Relaxed structures from a DFT study of NH2N adsorbed on N/Ti-terminated TiN(100)

They can include metastable forms and reference structures, such as a clean host or a free molecule. Learned potentials proposed many of the starting structures, and made any amorphous part.

A slab (H2N50Ti48), relaxed in rev-vdW-DF2 with the first 48 atoms held:
100
Lattice="10.7848 0 0 -4.148 9.9552 0 0 0 22.5" pbc="T T F"
N 0.01 0 6
Ti 2.084 0.415 6
N 4.158 0.83 6
Ti 6.232 1.244 6
N 8.306 1.659 6
Ti -0.405 2.074 6
N 1.669 2.489 6
Ti 3.743 2.904 6
N 5.817 3.318 6
Ti 7.891 3.733 6
N -0.82 4.148 6
Ti 1.254 4.563 6
N 3.328 4.978 6
Ti 5.402 5.392 6
N 7.476 5.807 6
Ti -1.234 6.222 6
N 0.84 6.637 6
Ti 2.914 7.052 6
N 4.988 7.466 6
Ti 7.062 7.881 6
N -1.649 8.296 6
Ti 0.425 8.711 6
N 2.499 9.126 6
Ti 4.573 9.54 6
Ti 0.01 0 8.115
N 2.084 0.415 8.115
Ti 4.158 0.83 8.115
N 6.232 1.244 8.115
Ti 8.306 1.659 8.115
N -0.405 2.074 8.115
Ti 1.669 2.489 8.115
N 3.743 2.904 8.115
Ti 5.817 3.318 8.115
N 7.891 3.733 8.115
Ti -0.82 4.148 8.115
N 1.254 4.563 8.115
Ti 3.328 4.978 8.115
N 5.402 5.392 8.115
Ti 7.476 5.807 8.115
N -1.234 6.222 8.115
Ti 0.84 6.637 8.115
N 2.914 7.052 8.115
Ti 4.988 7.466 8.115
N 7.062 7.881 8.115
Ti -1.649 8.296 8.115
N 0.425 8.711 8.115
Ti 2.499 9.126 8.115
N 4.573 9.54 8.115
Ti 2.082 0.397 10.215
N 4.158 0.827 10.249
Ti 6.234 1.262 10.221
N 8.304 1.661 10.241
Ti -0.412 2.063 10.22
N 1.669 2.493 10.243
Ti 3.745 2.935 10.227
N 5.811 3.322 10.245
Ti 7.876 3.725 10.221
N -0.821 4.147 10.242
Ti 1.266 4.61 10.218
Ti 5.374 5.378 10.227
N 7.479 5.808 10.249
Ti -1.194 6.237 10.22
Ti 2.875 7.023 10.218
N 4.984 7.465 10.243
Ti 7.077 7.89 10.215
N -1.643 8.292 10.245
Ti 0.426 8.668 10.22
N 2.499 9.127 10.242
Ti 4.58 9.551 10.22
N -4.136 9.954 10.239
N 3.323 4.981 10.258
N 0.839 6.637 10.274
Ti 4.157 0.837 12.232
Ti 8.304 1.661 12.236
Ti 1.665 2.475 12.222
Ti 5.812 3.321 12.244
Ti -0.829 4.14 12.226
Ti 7.469 5.805 12.232
Ti 4.999 7.475 12.222
Ti -1.646 8.294 12.239
Ti 2.502 9.137 12.226
Ti -4.136 9.954 12.234
N 1.237 4.506 12.287
N 2.959 7.089 12.287
N 2.086 0.412 12.382
N 6.227 1.247 12.387
N -0.406 2.074 12.384
N 3.732 2.901 12.398
N 7.887 3.737 12.387
Ti 3.318 4.984 12.353
N 5.401 5.404 12.398
N -1.255 6.215 12.375
N 7.065 7.88 12.382
N 0.424 8.733 12.375
N 4.573 9.542 12.384
Ti 0.859 6.624 12.665
N 1.445 6.234 14.317
N 2.62 5.45 14.529
H 2.383 4.621 15.094
H 3.296 5.988 15.092

A slab (H2N50Ti48), relaxed in rev-vdW-DF2 with the first 48 atoms held:
100
Lattice="10.7848 0 0 -4.148 9.9552 0 0 0 22.5" pbc="T T F"
N 0.01 0 6
Ti 2.084 0.415 6
N 4.158 0.83 6
Ti 6.232 1.244 6
N 8.306 1.659 6
Ti -0.405 2.074 6
N 1.669 2.489 6
Ti 3.743 2.904 6
N 5.817 3.318 6
Ti 7.891 3.733 6
N -0.82 4.148 6
Ti 1.254 4.563 6
N 3.328 4.978 6
Ti 5.402 5.392 6
N 7.476 5.807 6
Ti -1.234 6.222 6
N 0.84 6.637 6
Ti 2.914 7.052 6
N 4.988 7.466 6
Ti 7.062 7.881 6
N -1.649 8.296 6
Ti 0.425 8.711 6
N 2.499 9.126 6
Ti 4.573 9.54 6
Ti 0.01 0 8.115
N 2.084 0.415 8.115
Ti 4.158 0.83 8.115
N 6.232 1.244 8.115
Ti 8.306 1.659 8.115
N -0.405 2.074 8.115
Ti 1.669 2.489 8.115
N 3.743 2.904 8.115
Ti 5.817 3.318 8.115
N 7.891 3.733 8.115
Ti -0.82 4.148 8.115
N 1.254 4.563 8.115
Ti 3.328 4.978 8.115
N 5.402 5.392 8.115
Ti 7.476 5.807 8.115
N -1.234 6.222 8.115
Ti 0.84 6.637 8.115
N 2.914 7.052 8.115
Ti 4.988 7.466 8.115
N 7.062 7.881 8.115
Ti -1.649 8.296 8.115
N 0.425 8.711 8.115
Ti 2.499 9.126 8.115
N 4.573 9.54 8.115
N 0.01 -0.001 10.249
Ti 2.079 0.465 10.223
N 4.154 0.833 10.245
Ti 6.221 1.236 10.218
N 8.313 1.661 10.248
Ti -0.358 2.089 10.219
Ti 3.697 2.889 10.22
N 5.81 3.316 10.248
Ti 7.902 3.742 10.218
N -0.815 4.145 10.245
Ti 1.259 4.514 10.223
N 3.329 4.979 10.248
Ti 5.409 5.399 10.224
N 7.478 5.806 10.24
Ti -1.239 6.21 10.215
N 0.841 6.63 10.247
Ti 2.917 7.062 10.222
N 4.988 7.466 10.243
Ti 7.058 7.871 10.222
N -1.65 8.303 10.247
Ti 0.429 8.723 10.215
N 2.498 9.127 10.24
Ti 4.566 9.534 10.224
N 1.669 2.489 10.253
Ti 0.012 0 12.239
Ti 4.155 0.829 12.238
Ti 8.298 1.656 12.231
Ti 5.826 3.322 12.23
Ti -0.815 4.148 12.236
Ti 3.326 4.978 12.238
Ti 7.479 5.806 12.235
Ti 0.839 6.644 12.231
Ti 4.988 7.467 12.238
Ti -1.649 8.29 12.231
Ti 2.497 9.127 12.236
N 2.091 0.378 12.348
N -0.431 2.068 12.342
N 3.769 2.911 12.343
N 6.23 1.249 12.385
N 7.894 3.729 12.384
N 1.248 4.598 12.354
N 5.402 5.389 12.388
N -1.231 6.221 12.382
N 2.911 7.051 12.386
N 7.064 7.882 12.385
N 0.421 8.711 12.382
N 4.574 9.544 12.387
Ti 1.671 2.484 12.764
N 1.678 2.433 14.507
N 1.684 2.251 15.85
H 2.558 2.557 16.292
H 0.888 2.701 16.318
